Relaxed surfaces of Mg5P8 (C2/m)

Miller indices refer to the conventional cell with roughly a = 6.4 Å, b = 11.1 Å, c = 7.0 Å, beta = 108.2°. A slab's termination, or an adsorbate's site, needn't be the most stable one. Unless it was free, the lattice is the bulk crystal's, which may come from another functional.

A (010) slab (10 Mg and 16 P atoms), relaxed in r2SCAN:
26
Lattice="6.4205 0 0 -2.1369 6.6897 0 0 0 23.6243" pbc="T T F"
P 4.322 1.615 7.174
P -0.038 5.075 7.174
Mg 0 0 7.389
Mg 2.142 3.345 7.594
Mg 3.21 0 8.909
P 5.29 2.235 8.967
P -1.006 4.455 8.967
P 0.95 1.692 9.1
P 3.333 4.997 9.1
P 4.296 1.709 10.798
P -0.012 4.98 10.798
Mg 0 0 11.019
Mg 2.142 3.345 10.988
Mg 3.21 0 12.605
Mg -1.068 3.345 12.636
P 1.086 1.709 12.826
P 3.198 4.98 12.826
P 4.161 1.692 14.524
P 0.123 4.997 14.524
Mg 0 0 14.715
P 2.079 2.235 14.657
P 2.204 4.455 14.657
Mg -1.068 3.345 16.031
Mg 3.21 0 16.235
P 1.112 1.615 16.451
P 3.172 5.075 16.451

A (131) slab (20 Mg and 32 P atoms), relaxed in r2SCAN:
52
Lattice="8.759 0 0 4.0606 10.0743 0 0 0 23.6243" pbc="T T F"
P 4.919 0.075 7.547
P 5.46 6.638 7.548
P 9.304 8.132 7.509
P 3.26 1.242 7.612
P 8.459 0.073 7.714
P 6.763 3.184 7.744
P 10.473 4.884 7.741
Mg 9.349 2.504 7.84
Mg 7.867 5.921 7.864
Mg 6.195 8.977 7.886
Mg 4.416 4.322 7.996
Mg 3.079 7.542 7.99
P 6.73 1.143 8.339
P 9.961 4.67 9.822
Mg 5.562 6.688 10.174
Mg 8.775 0.081 10.377
P 6.171 0.861 10.411
P 9.802 2.634 10.444
Mg 7.14 3.39 10.421
P 8.28 5.847 10.449
Mg 3.586 1.684 10.499
Mg 9.246 8.386 10.494
P 6.677 9.265 10.492
P 4.501 4.203 10.584
P 11.763 7.541 10.645
P 2.852 5.467 11.116
P 6.056 8.911 12.509
P 0.346 0.101 13.04
P 5.904 6.836 12.979
Mg 1.261 2.619 13.125
P 2.231 5.113 13.133
Mg 8.421 5.991 13.13
Mg 6.466 0.914 13.204
P 3.804 1.67 13.181
P 7.436 3.443 13.213
Mg 4.832 4.223 13.248
P 9.387 8.531 13.175
Mg 3.346 7.69 13.45
P 7.706 9.708 13.803
P 6.876 3.161 15.286
Mg 5.829 6.836 15.635
Mg 4.492 10.056 15.628
Mg 2.713 5.401 15.739
Mg 4.258 1.799 15.784
Mg 9.8 8.456 15.76
P 6.843 1.12 15.881
P 5.147 4.231 15.91
P 7.194 9.494 15.883
P 1.587 3.061 16.013
P 8.688 4.229 16.078
P 8.363 6.246 16.115
P 3.448 7.74 16.076

A (10-1) slab (20 Mg and 32 P atoms), relaxed in r2SCAN with the first 26 atoms held:
52
Lattice="7.9436 0 0 0 11.1025 0 0 0 23.6613" pbc="T T F"
P 6.642 5.551 9.863
P 3.714 0 10.409
P 7.691 0 10.549
Mg 5.703 1.849 10.479
Mg 1.731 1.877 10.479
P 3.76 3.759 10.505
P 7.645 3.759 10.452
Mg 1.731 5.551 10.479
P 3.76 7.344 10.505
P 7.645 7.344 10.452
Mg 1.731 9.226 10.479
Mg 5.703 9.253 10.479
P 4.764 5.551 11.094
P 0.429 0 12.567
P 5.446 5.551 13.112
Mg 3.462 0 13.182
P 1.433 1.792 13.156
P 5.492 1.792 13.209
Mg 3.462 3.675 13.182
Mg 7.434 3.702 13.182
Mg 3.462 7.428 13.182
Mg 7.434 7.4 13.182
P 1.433 9.31 13.156
P 5.492 9.31 13.209
P 1.479 5.551 13.253
P 6.495 0 13.798
P 5.18 0 7.563
P 5.984 1.877 7.585
P 1.986 5.551 7.577
P 5.984 9.225 7.585
Mg 0.137 0 7.848
P 2.08 1.801 7.793
P 6.037 5.551 7.796
P 2.08 9.301 7.793
Mg 3.839 3.824 7.928
Mg 0.186 3.858 7.869
Mg 0.186 7.245 7.869
Mg 3.839 7.279 7.928
P 3.049 0 8.363
P 2.144 5.551 15.298
Mg 1.354 1.728 15.734
Mg 1.354 9.375 15.734
Mg 5.007 1.693 15.792
Mg 5.057 5.551 15.814
Mg 5.007 9.409 15.792
P 7.1 0 15.866
P 3.114 3.75 15.868
P 3.114 7.352 15.868
P 3.208 0 16.084
P 7.153 3.674 16.076
P 0.013 5.551 16.098
P 7.153 7.428 16.076

A (021) slab (15 Mg and 24 P atoms), relaxed in r2SCAN:
39
Lattice="6.4205 0 0 1.0734 8.693 0 0 0 27.7869" pbc="T T F"
P 1.91 3.584 7.278
P 1.018 1.836 8.054
Mg 6.222 4.447 8.286
P 5.32 2.018 8.449
P 4.39 6.058 9.202
Mg 5.223 8.59 9.259
Mg 3.229 3.498 9.458
P 1.953 0.994 9.888
Mg 2.232 7.23 10.532
P 0.995 4.863 10.697
Mg 6.354 2.344 10.935
P 5.356 5.332 10.996
P 6.443 8.501 11.5
P 4.287 3.747 11.976
Mg 3.145 1.218 12.343
P 5.358 6.961 12.521
P 3.3 7.366 12.901
Mg 2.154 4.919 13.217
P 1.094 2.473 13.561
Mg 0 0 13.893
P 6.399 6.22 14.226
Mg 5.34 3.774 14.57
P 4.194 1.327 14.886
P 2.136 1.732 15.265
Mg 4.349 7.475 15.444
P 3.207 4.946 15.81
P 1.051 0.192 16.287
P 2.138 3.361 16.791
Mg 1.14 6.349 16.852
P 6.498 3.83 17.09
Mg 5.262 1.463 17.255
P 5.541 7.699 17.899
Mg 4.265 5.195 18.329
Mg 2.271 0.103 18.528
P 3.104 2.635 18.585
P 2.174 6.675 19.338
Mg 1.271 4.246 19.501
P 6.476 6.857 19.733
P 5.584 5.109 20.508
